Relaxed crystal structures

SnNb2O6 (P3), relaxed in r2SCAN:
{"group": "P3", "cell": {"a": 5.321, "c": 5.164}, "sites": [["Sn", "1a", 0, 0, 0.432], ["Nb", "1b", "1/3", "2/3", -0.0104], ["Nb", "1c", "2/3", "1/3", 0.9097], ["O", "3d", 0.3707, 0.0026, 0.1638], ["O", "3d", 0.6121, 0.9947, 0.7397]]}

SnNb2O6 (R3), relaxed in r2SCAN:
{"group": "R3", "cell": {"a": 5.299, "c": 18.738}, "sites": [["Sn", "3a", 0, 0, 0.128], ["Nb", "3a", "1/3", "2/3", 0.0123], ["Nb", "3a", "2/3", "1/3", 0.995], ["O", "9b", 0.3536, 0.0003, 0.0658], ["O", "9b", 0.6069, 0.9931, 0.95]]}

Nb4O9(O2) (C2), relaxed in r2SCAN:
{"group": "C2", "cell": {"a": 12.833, "b": 4.927, "c": 5.677, "beta": 102.01}, "sites": [["Nb", "4c", 0.1436, 0.2423, 0.0136], ["Nb", "4c", 0.1428, 0.7435, 0.5074], ["O", "4c", 0.0145, 0.0762, 0.1304], ["O", "2b", 0, 0.8543, 0.5], ["O", "4c", 0.1155, 0.4515, 0.7452], ["O", "4c", 0.1147, 0.545, 0.2345], ["O", "4c", 0.2932, 0.4259, 0.1099], ["O", "4c", 0.2922, 0.5605, 0.6099]]}

Nb4O9(O2) (P1), relaxed in r2SCAN:
{"group": "P1", "cell": {"a": 6.855, "b": 4.918, "c": 5.643, "alpha": 90.03, "beta": 101.19, "gamma": 70.6}, "sites": [["Nb", "1a", 0.2872, 0.0987, 0.0136], ["Nb", "1a", 0.705, 0.4065, 0.9689], ["Nb", "1a", 0.2834, 0.5965, 0.5041], ["Nb", "1a", 0.7128, 0.9088, 0.4717], ["O", "1a", 0.026, 1.0084, 0.08], ["O", "1a", 0.9758, 0.1803, 0.8539], ["O", "1a", 0.0106, 0.8588, 0.4859], ["O", "1a", 0.2536, 0.3229, 0.7232], ["O", "1a", 0.7828, 0.5619, 0.2384], ["O", "1a", 0.226, 0.4179, 0.2214], ["O", "1a", 0.7617, 0.6976, 0.7479], ["O", "1a", 0.5868, 0.1374, 0.0988], ["O", "1a", 0.4163, 0.7202, 0.8726], ["O", "1a", 0.5978, 0.2808, 0.5859], ["O", "1a", 0.4219, 0.8496, 0.3645]]}

Nb4O9(O2) (P1), relaxed in r2SCAN:
{"group": "P1", "cell": {"a": 6.952, "b": 4.855, "c": 5.636, "alpha": 89.45, "beta": 102.73, "gamma": 72.52}, "sites": [["Nb", "1a", 0.2872, 0.0987, 0.0136], ["Nb", "1a", 0.6891, 0.4232, 0.9762], ["Nb", "1a", 0.2743, 0.612, 0.5008], ["Nb", "1a", 0.7194, 0.9111, 0.4864], ["O", "1a", 0.086, 0.892, 0.0386], ["O", "1a", 0.9689, 0.1725, 0.9123], ["O", "1a", 0.0111, 0.8739, 0.4917], ["O", "1a", 0.2413, 0.3228, 0.7252], ["O", "1a", 0.7784, 0.5593, 0.2568], ["O", "1a", 0.2289, 0.3949, 0.2361], ["O", "1a", 0.7801, 0.6765, 0.7588], ["O", "1a", 0.5903, 0.1316, 0.1094], ["O", "1a", 0.4231, 0.7201, 0.8572], ["O", "1a", 0.5915, 0.2689, 0.5994], ["O", "1a", 0.4303, 0.836, 0.3735]]}

Nb4O9(O2) (P1), relaxed in r2SCAN:
{"group": "P1", "cell": {"a": 7.401, "b": 5.034, "c": 5.537, "alpha": 90.27, "beta": 99.9, "gamma": 64.93}, "sites": [["Nb", "1a", 0.2806, 0.102, 0.251], ["Nb", "1a", 0.7651, 0.8899, 0.7145], ["Nb", "1a", 0.7226, 0.4102, 0.2027], ["Nb", "1a", 0.3098, 0.6, 0.7509], ["O", "1a", 0.5804, 0.1583, 0.381], ["O", "1a", 0.7849, 1.0042, 0.3313], ["O", "1a", 0.0212, 0.1496, 0.2086], ["O", "1a", 0.0273, 0.8632, 0.7737], ["O", "1a", 0.2666, 0.3222, 0.9839], ["O", "1a", 0.7824, 0.6517, -0.0258], ["O", "1a", 0.7679, 0.5607, 0.4935], ["O", "1a", 0.2462, 0.4257, 0.4798], ["O", "1a", 0.3927, 0.8505, 0.6005], ["O", "1a", 0.4301, 0.7182, 0.1099], ["O", "1a", 0.6146, 0.2593, 0.8558]]}

Nb4O9(O2) (P1), relaxed in r2SCAN:
{"group": "P1", "cell": {"a": 7.285, "b": 4.896, "c": 5.494, "alpha": 93.04, "beta": 105.1, "gamma": 65.27}, "sites": [["Nb", "1a", 0.2806, 0.102, 0.251], ["Nb", "1a", 0.7362, 0.8466, 0.7249], ["Nb", "1a", 0.7225, 0.2883, 0.2289], ["Nb", "1a", 0.2845, 0.6354, 0.757], ["O", "1a", -0.131, 0.7964, 0.1186], ["O", "1a", 0.2381, 0.4358, 0.4761], ["O", "1a", 0.0088, 0.1401, 0.2422], ["O", "1a", -0.0113, 0.8813, 0.7195], ["O", "1a", 0.2313, 0.3118, 0.9662], ["O", "1a", 0.7202, 0.6693, 0.0316], ["O", "1a", 0.7757, 0.5074, 0.5321], ["O", "1a", 0.5933, 0.0948, 0.3877], ["O", "1a", 0.4035, 0.8547, 0.6284], ["O", "1a", 0.407, 0.6889, 0.1369], ["O", "1a", 0.5851, 0.2668, 0.8707]]}

Nb4O9(O2) (P1), relaxed in r2SCAN:
{"group": "P1", "cell": {"a": 5.443, "b": 5.665, "c": 6.797, "alpha": 103.3, "beta": 102.94, "gamma": 93.33}, "sites": [["Nb", "1a", 0, 0, 0], ["Nb", "1a", 0.0504, 0.2018, 0.5833], ["Nb", "1a", 0.5073, 0.4984, 0.0001], ["Nb", "1a", 0.5649, 0.6748, 0.5745], ["O", "1a", 0.0074, 0.1054, 0.2927], ["O", "1a", 0.1975, 0.265, 0.9344], ["O", "1a", 0.2108, 0.7206, 0.4708], ["O", "1a", 0.2261, 0.7872, 0.0065], ["O", "1a", 0.3581, 0.9572, 0.5732], ["O", "1a", 0.3711, 0.4205, 0.6682], ["O", "1a", 0.5912, 0.6205, 0.2963], ["O", "1a", 0.6891, 0.7582, 0.9101], ["O", "1a", 0.7234, 0.2794, 0.9919], ["O", "1a", 0.8278, 0.4247, 0.5945], ["O", "1a", 0.8678, 0.9482, 0.6683]]}
